Relaxed structures from a DFT study of these cases:
- O in place of one Ru atom 0.2 Å below the Ru/Si-terminated CsCl-type RuSi(110) surface
- O in place of one Ru atom 2.2 Å below the Ru/Si-terminated CsCl-type RuSi(110) surface
- O in place of one Ru atom 4.2 Å below the Ru/Si-terminated CsCl-type RuSi(110) surface

They can include metastable forms, forms that only their symmetry keeps from distorting, and reference structures, such as a clean host or a free molecule. Many lattices were held, and may come from another functional. Learned potentials proposed many of the starting structures, and made any amorphous part.

A slab (1 O, 35 Ru and 36 Si atoms), relaxed in rev-vdW-DF2 with the first 24 atoms held:
72
Lattice="8.7915 0 0 -2.9305 8.2887 0 0 0 23.9" pbc="T T F"
Ru 4.396 0 5.5
Si 1.954 0.691 5.5
Ru -0.488 1.381 5.5
Si 5.861 2.072 5.5
Ru 3.419 2.763 5.5
Si 0.977 3.454 5.5
Ru -1.465 4.144 5.5
Si 4.884 4.835 5.5
Ru 2.442 5.526 5.5
Si 0 6.216 5.5
Ru -2.442 6.907 5.5
Si 3.907 7.598 5.5
Si 0 0 7.572
Ru 6.349 0.691 7.572
Si 3.907 1.381 7.572
Ru 1.465 2.072 7.572
Si -0.977 2.763 7.572
Ru 5.373 3.454 7.572
Si 2.93 4.144 7.572
Ru 0.488 4.835 7.572
Si -1.954 5.526 7.572
Ru 4.396 6.216 7.572
Si 1.954 6.907 7.572
Ru -0.489 7.598 7.572
Ru 4.403 0.005 9.631
Si 1.95 0.696 9.645
Ru 8.293 1.376 9.625
Si 5.863 2.072 9.643
Ru 3.433 2.769 9.634
Si 0.976 3.444 9.648
Ru 7.323 4.139 9.639
Si 4.884 4.836 9.64
Ru 2.433 5.524 9.635
Ru -2.439 6.904 9.622
Si 3.913 7.598 9.64
Si -0.004 6.219 9.654
Si 0.019 0.009 11.724
Ru 6.36 0.697 11.715
Si 3.88 1.38 11.724
Ru 1.456 2.072 11.665
Si -0.964 2.767 11.738
Ru 5.373 3.451 11.733
Si 2.915 4.145 11.729
Ru 0.473 4.828 11.715
Si -1.947 5.516 11.724
Ru 4.405 6.218 11.685
Si 1.953 6.919 11.706
Ru -0.483 7.593 11.683
Ru 4.365 0.031 13.72
Ru 3.316 2.765 13.743
Ru 2.444 5.559 13.703
Ru -2.416 6.907 13.714
Ru -0.419 1.396 13.765
Si 5.837 2.06 13.82
Ru -1.441 4.126 13.809
Si 4.902 4.837 13.821
Si 0.008 6.23 13.795
Si 3.911 7.584 13.796
Si 0.982 3.449 13.92
Si 1.934 0.764 13.981
Ru 6.388 0.632 15.736
Ru 4.428 6.214 15.741
Ru 5.272 3.4 15.758
Si 2.946 4.248 15.831
Ru 0.587 4.947 15.804
Ru -0.469 7.565 15.771
Si -2.876 8.237 15.848
Si 3.957 1.272 15.908
Si 6.788 5.491 15.946
Si 7.6 2.668 15.962
Si 2.004 6.926 16.041
O 0.034 3.244 16.856

A slab (1 O, 35 Ru and 36 Si atoms), relaxed in rev-vdW-DF2 with the first 24 atoms held:
72
Lattice="8.7915 0 0 -2.9305 8.2887 0 0 0 23.9" pbc="T T F"
Ru 4.396 0 5.5
Si 1.954 0.691 5.5
Ru -0.488 1.381 5.5
Si 5.861 2.072 5.5
Ru 3.419 2.763 5.5
Si 0.977 3.454 5.5
Ru -1.465 4.144 5.5
Si 4.884 4.835 5.5
Ru 2.442 5.526 5.5
Si 0 6.216 5.5
Ru -2.442 6.907 5.5
Si 3.907 7.598 5.5
Si 0 0 7.572
Ru 6.349 0.691 7.572
Si 3.907 1.381 7.572
Ru 1.465 2.072 7.572
Si -0.977 2.763 7.572
Ru 5.373 3.454 7.572
Si 2.93 4.144 7.572
Ru 0.488 4.835 7.572
Si -1.954 5.526 7.572
Ru 4.396 6.216 7.572
Si 1.954 6.907 7.572
Ru -0.489 7.598 7.572
Ru 4.405 0.006 9.623
Ru 8.295 1.382 9.625
Si 5.86 2.072 9.647
Ru 3.424 2.767 9.628
Ru 7.324 4.146 9.635
Si 4.881 4.837 9.645
Ru 2.44 5.526 9.625
Ru 6.345 6.906 9.623
Si 3.909 7.599 9.644
Si 1.951 0.698 9.65
Si 0.979 3.448 9.651
Si 0.001 6.216 9.662
Ru 6.358 0.697 11.709
Si 3.889 1.372 11.726
Ru 1.457 2.073 11.676
Si -0.966 2.777 11.72
Ru 5.36 3.452 11.715
Si 2.915 4.138 11.727
Ru 0.498 4.84 11.704
Si -1.948 5.527 11.724
Ru 4.388 6.216 11.693
Si 1.954 6.91 11.713
Ru -0.476 7.602 11.672
Si -2.912 8.284 11.72
Ru 3.351 2.732 13.749
Ru -1.449 4.136 13.725
Ru 2.461 5.512 13.742
Ru -2.414 6.906 13.683
Ru 1.445 8.272 13.725
Ru -0.447 1.383 13.756
Si 5.847 2.081 13.823
Si 4.916 4.858 13.835
Si -0.003 6.218 13.801
Si 3.9 7.584 13.819
Si 1.923 0.753 13.965
Si 0.999 3.366 14.007
Ru 6.29 0.675 15.725
Ru 5.334 3.442 15.756
Ru 0.485 4.869 15.774
Ru 4.485 6.282 15.76
Ru -0.51 7.583 15.776
Si 0.067 0.129 15.919
Si 3.9 1.31 15.854
Si -0.952 2.828 15.949
Si 2.932 4.262 15.894
Si 1.981 6.922 15.94
Si 6.828 5.457 15.981
O 8.234 1.427 16.93

A slab (1 O, 35 Ru and 36 Si atoms), relaxed in rev-vdW-DF2 with the first 24 atoms held:
72
Lattice="8.7915 0 0 -2.9305 8.2887 0 0 0 23.9" pbc="T T F"
Ru 4.396 0 5.5
Si 1.954 0.691 5.5
Ru -0.488 1.381 5.5
Si 5.861 2.072 5.5
Ru 3.419 2.763 5.5
Si 0.977 3.454 5.5
Ru -1.465 4.144 5.5
Si 4.884 4.835 5.5
Ru 2.442 5.526 5.5
Si 0 6.216 5.5
Ru -2.442 6.907 5.5
Si 3.907 7.598 5.5
Si 0 0 7.572
Ru 6.349 0.691 7.572
Si 3.907 1.381 7.572
Ru 1.465 2.072 7.572
Si -0.977 2.763 7.572
Ru 5.373 3.454 7.572
Si 2.93 4.144 7.572
Ru 0.488 4.835 7.572
Si -1.954 5.526 7.572
Ru 4.396 6.216 7.572
Si 1.954 6.907 7.572
Ru -0.489 7.598 7.572
Ru 8.296 1.389 9.634
Si 5.861 2.076 9.643
Ru 3.423 2.753 9.621
Si 0.977 3.449 9.647
Si 4.878 4.84 9.637
Ru 2.459 5.511 9.615
Si -0.01 6.224 9.635
Ru -2.444 6.916 9.624
Ru 1.474 8.28 9.624
Si 1.952 0.694 9.652
Ru 7.319 4.153 9.654
Si 3.903 7.596 9.652
Ru 0.538 4.841 11.628
Si -0.007 0.022 11.712
Ru 6.342 0.694 11.707
Si 3.896 1.379 11.73
Ru 1.471 2.073 11.695
Si 7.796 2.76 11.734
Ru 5.364 3.45 11.724
Si 2.922 4.146 11.721
Si 6.8 5.519 11.736
Ru 4.406 6.215 11.701
Si 1.948 6.923 11.726
Ru -0.486 7.611 11.683
O -1.113 5.086 13.225
Ru 4.39 0.02 13.747
Ru -0.502 1.501 13.726
Ru 3.407 2.767 13.744
Ru 2.417 5.539 13.704
Ru 6.259 7.055 13.739
Si 1.968 0.687 13.829
Si 5.935 2.191 13.817
Si 4.856 4.818 13.83
Si 3.884 7.612 13.83
Si 1.004 3.431 13.895
Si 0.063 6.199 13.922
Ru 6.375 0.732 15.743
Ru 1.477 2.02 15.796
Si -0.968 2.883 15.802
Ru 5.399 3.494 15.753
Ru 0.592 4.833 15.845
Ru 4.381 6.199 15.762
Ru -0.524 7.517 15.769
Si 3.912 1.371 15.922
Si 2.956 4.107 15.938
Si 1.987 6.979 15.945
Si 5.847 8.252 15.936
Si -1.937 5.496 16.117

A slab (1 O, 35 Ru and 36 Si atoms), relaxed in rev-vdW-DF2 with the first 24 atoms held:
72
Lattice="8.7915 0 0 -2.9305 8.2887 0 0 0 23.9" pbc="T T F"
Ru 4.396 0 5.5
Si 1.954 0.691 5.5
Ru -0.488 1.381 5.5
Si 5.861 2.072 5.5
Ru 3.419 2.763 5.5
Si 0.977 3.454 5.5
Ru -1.465 4.144 5.5
Si 4.884 4.835 5.5
Ru 2.442 5.526 5.5
Si 0 6.216 5.5
Ru -2.442 6.907 5.5
Si 3.907 7.598 5.5
Si 0 0 7.572
Ru 6.349 0.691 7.572
Si 3.907 1.381 7.572
Ru 1.465 2.072 7.572
Si -0.977 2.763 7.572
Ru 5.373 3.454 7.572
Si 2.93 4.144 7.572
Ru 0.488 4.835 7.572
Si -1.954 5.526 7.572
Ru 4.396 6.216 7.572
Si 1.954 6.907 7.572
Ru -0.489 7.598 7.572
Ru 4.396 0.001 9.634
Ru 8.299 1.38 9.627
Si 5.867 2.069 9.64
Ru 3.398 2.757 9.624
Si 0.97 3.447 9.638
Ru 7.325 4.146 9.62
Si 4.889 4.843 9.638
Ru 2.463 5.533 9.623
Si -0.007 6.221 9.639
Ru -2.439 6.912 9.627
Si 1.953 0.692 9.657
Si 3.907 7.599 9.657
Ru 6.352 0.706 11.711
Si 3.9 1.38 11.736
Ru 1.443 2.079 11.707
Ru 5.304 3.43 11.656
Si 2.931 4.144 11.741
Ru 0.556 4.863 11.656
Ru 4.416 6.213 11.705
Si 1.961 6.908 11.736
Ru -0.493 7.586 11.71
Si -2.93 8.287 11.729
Si 7.831 2.713 11.756
Si -1.967 5.572 11.756
O 7.317 4.137 12.684
Ru 3.414 2.754 13.742
Ru 2.448 5.53 13.741
Ru 1.465 8.285 13.744
Ru 8.304 1.375 13.76
Ru 6.349 6.904 13.758
Si 1.957 0.694 13.854
Si 5.861 2.037 13.865
Si 1.008 3.423 13.866
Si 4.853 4.86 13.865
Si -0.001 6.243 13.863
Si 3.904 7.589 13.855
Ru 5.381 3.451 15.743
Ru 0.482 4.832 15.743
Ru 6.356 0.689 15.789
Ru 1.466 2.067 15.797
Ru 4.396 6.215 15.798
Ru -0.496 7.592 15.788
Si -0.988 2.808 15.868
Si 2.931 4.141 15.94
Si 6.85 5.476 15.868
Si 3.898 1.365 15.953
Si 1.963 6.919 15.953
Si -2.93 8.286 16.011

A slab (1 O, 35 Ru and 36 Si atoms), relaxed in rev-vdW-DF2 with the first 24 atoms held:
72
Lattice="8.7915 0 0 -2.9305 8.2887 0 0 0 23.9" pbc="T T F"
Ru 4.396 0 5.5
Si 1.954 0.691 5.5
Ru -0.488 1.381 5.5
Si 5.861 2.072 5.5
Ru 3.419 2.763 5.5
Si 0.977 3.454 5.5
Ru -1.465 4.144 5.5
Si 4.884 4.835 5.5
Ru 2.442 5.526 5.5
Si 0 6.216 5.5
Ru -2.442 6.907 5.5
Si 3.907 7.598 5.5
Si 0 0 7.572
Ru 6.349 0.691 7.572
Si 3.907 1.381 7.572
Ru 1.465 2.072 7.572
Si -0.977 2.763 7.572
Ru 5.373 3.454 7.572
Si 2.93 4.144 7.572
Ru 0.488 4.835 7.572
Si -1.954 5.526 7.572
Ru 4.396 6.216 7.572
Si 1.954 6.907 7.572
Ru -0.489 7.598 7.572
Ru 4.396 0 9.624
Si 1.945 0.688 9.645
Ru 8.293 1.384 9.621
Si 5.871 2.07 9.638
Ru 3.423 2.765 9.629
Si 0.967 3.444 9.639
Ru -1.465 4.144 9.644
Si 4.894 4.845 9.639
Ru 2.438 5.524 9.629
Si -0.011 6.22 9.639
Ru -2.432 6.905 9.621
Si 3.915 7.601 9.645
Si 0 0 11.694
Ru 6.349 0.701 11.693
Si 3.885 1.365 11.707
Ru 1.438 2.067 11.676
Ru 5.387 3.458 11.726
Si 2.93 4.145 11.708
Ru 0.474 4.832 11.726
Ru 4.423 6.222 11.676
Si 1.975 6.925 11.707
Ru -0.488 7.589 11.694
Si -1.001 2.837 11.804
Si 6.862 5.453 11.805
Ru 4.395 0.001 13.722
Ru 8.272 1.434 13.708
Ru 3.367 2.748 13.682
Ru 2.494 5.543 13.682
Ru -2.412 6.856 13.708
Si 1.945 0.69 13.782
Si 5.854 2.11 13.811
Si 0.938 3.485 13.806
Si 4.923 4.805 13.806
Si 0.006 6.18 13.811
Si 3.915 7.6 13.782
Ru 6.37 0.68 15.741
Ru 1.424 2.051 15.733
Ru 5.199 3.388 15.738
Ru 0.661 4.902 15.738
Ru 4.437 6.239 15.734
Ru -0.51 7.61 15.741
Si 2.93 4.146 15.834
Si 3.889 1.364 15.88
Si 1.972 6.927 15.88
Si 7.89 2.508 15.989
Si -2.029 5.782 15.989
Si 0 0.001 16.1
O -1.466 4.145 16.35

A slab (1 O, 35 Ru and 36 Si atoms), relaxed in rev-vdW-DF2 with the first 24 atoms held:
72
Lattice="8.7915 0 0 -2.9305 8.2887 0 0 0 23.9" pbc="T T F"
Ru 4.396 0 5.5
Si 1.954 0.691 5.5
Ru -0.488 1.381 5.5
Si 5.861 2.072 5.5
Ru 3.419 2.763 5.5
Si 0.977 3.454 5.5
Ru -1.465 4.144 5.5
Si 4.884 4.835 5.5
Ru 2.442 5.526 5.5
Si 0 6.216 5.5
Ru -2.442 6.907 5.5
Si 3.907 7.598 5.5
Si 0 0 7.572
Ru 6.349 0.691 7.572
Si 3.907 1.381 7.572
Ru 1.465 2.072 7.572
Si -0.977 2.763 7.572
Ru 5.373 3.454 7.572
Si 2.93 4.144 7.572
Ru 0.488 4.835 7.572
Si -1.954 5.526 7.572
Ru 4.396 6.216 7.572
Si 1.954 6.907 7.572
Ru -0.489 7.598 7.572
Ru 1.543 8.276 9.535
Ru 8.291 1.4 9.642
Ru 3.411 2.752 9.626
Si 0.967 3.475 9.643
Ru 7.314 4.162 9.628
Ru 2.446 5.518 9.634
Si -0.024 6.195 9.628
Ru 6.326 6.921 9.625
Si 3.905 7.608 9.645
Si 1.892 0.68 9.733
Si 5.849 2.091 9.654
Si 4.872 4.838 9.659
O 2.931 0.078 11.054
Si 0.032 0.004 11.736
Ru 6.295 0.716 11.68
Ru 1.347 2.23 11.736
Si 7.76 2.797 11.726
Ru 5.358 3.493 11.693
Si 2.933 4.16 11.715
Ru 0.452 4.97 11.693
Si -1.885 5.693 11.715
Ru 4.396 6.254 11.704
Si 3.888 1.38 11.785
Si 1.971 6.894 11.776
Ru 8.265 1.394 13.725
Ru 3.405 2.708 13.707
Ru 7.31 4.186 13.711
Ru 2.46 5.488 13.731
Ru -2.436 6.953 13.727
Si 1.934 0.7 13.829
Si 0.946 3.5 13.841
Si 4.862 4.857 13.821
Si -0.023 6.315 13.759
Ru 1.514 8.257 13.798
Si 5.864 2.103 13.852
Si 3.903 7.633 13.857
Ru 0.462 4.906 15.738
Ru 6.38 0.757 15.821
Ru 1.44 2.13 15.759
Ru 5.327 3.5 15.757
Ru 4.378 6.251 15.775
Ru -0.501 7.643 15.767
Si -0.007 0.046 15.938
Si 3.893 1.421 15.93
Si -1.004 2.841 15.917
Si 6.823 5.56 15.941
Si 2.898 4.199 15.959
Si 1.951 6.944 15.959

A slab (1 O, 35 Ru and 36 Si atoms), relaxed in rev-vdW-DF2 with the first 24 atoms held:
72
Lattice="8.7915 0 0 -2.9305 8.2887 0 0 0 23.9" pbc="T T F"
Ru 4.396 0 5.5
Si 1.954 0.691 5.5
Ru -0.488 1.381 5.5
Si 5.861 2.072 5.5
Ru 3.419 2.763 5.5
Si 0.977 3.454 5.5
Ru -1.465 4.144 5.5
Si 4.884 4.835 5.5
Ru 2.442 5.526 5.5
Si 0 6.216 5.5
Ru -2.442 6.907 5.5
Si 3.907 7.598 5.5
Si 0 0 7.572
Ru 6.349 0.691 7.572
Si 3.907 1.381 7.572
Ru 1.465 2.072 7.572
Si -0.977 2.763 7.572
Ru 5.373 3.454 7.572
Si 2.93 4.144 7.572
Ru 0.488 4.835 7.572
Si -1.954 5.526 7.572
Ru 4.396 6.216 7.572
Si 1.954 6.907 7.572
Ru -0.489 7.598 7.572
Ru 4.469 0.029 9.596
Ru -0.471 1.372 9.634
Ru 3.415 2.749 9.633
Ru -1.461 4.16 9.633
Ru 2.425 5.536 9.635
Ru 6.276 6.88 9.595
Si 1.942 0.731 9.667
Si 5.867 2.075 9.659
Si 0.977 3.454 9.651
Si 4.878 4.833 9.659
Si 0.013 6.176 9.667
Si 3.907 7.598 9.666
O -0.5 7.593 10.624
Ru 6.358 0.695 11.711
Ru 1.471 2.073 11.72
Si 7.809 2.758 11.736
Ru 5.372 3.454 11.694
Si 2.936 4.149 11.736
Ru 0.483 4.834 11.72
Ru 4.386 6.213 11.71
Si 8.781 0.016 11.767
Si 3.903 1.393 11.765
Si 6.841 5.513 11.765
Si 1.962 6.892 11.766
Ru 3.425 2.762 13.739
Ru 7.319 4.144 13.739
Ru 2.429 5.523 13.75
Ru -2.43 6.91 13.708
Ru 1.453 8.286 13.708
Si 1.968 0.653 13.777
Ru -0.475 1.385 13.75
Si -0.015 6.254 13.777
Si 3.908 7.598 13.847
Si 5.876 2.079 13.852
Si 0.977 3.454 13.86
Si 4.868 4.828 13.852
Ru -0.488 7.599 15.743
Ru 6.355 0.693 15.778
Ru 1.484 2.068 15.767
Ru 5.372 3.454 15.787
Ru 0.469 4.841 15.766
Ru 4.389 6.215 15.778
Si 0.004 0.009 15.945
Si 3.911 1.379 15.94
Si 6.834 5.53 15.941
Si 1.95 6.899 15.946
Si -0.971 2.755 15.959
Si 2.924 4.152 15.958
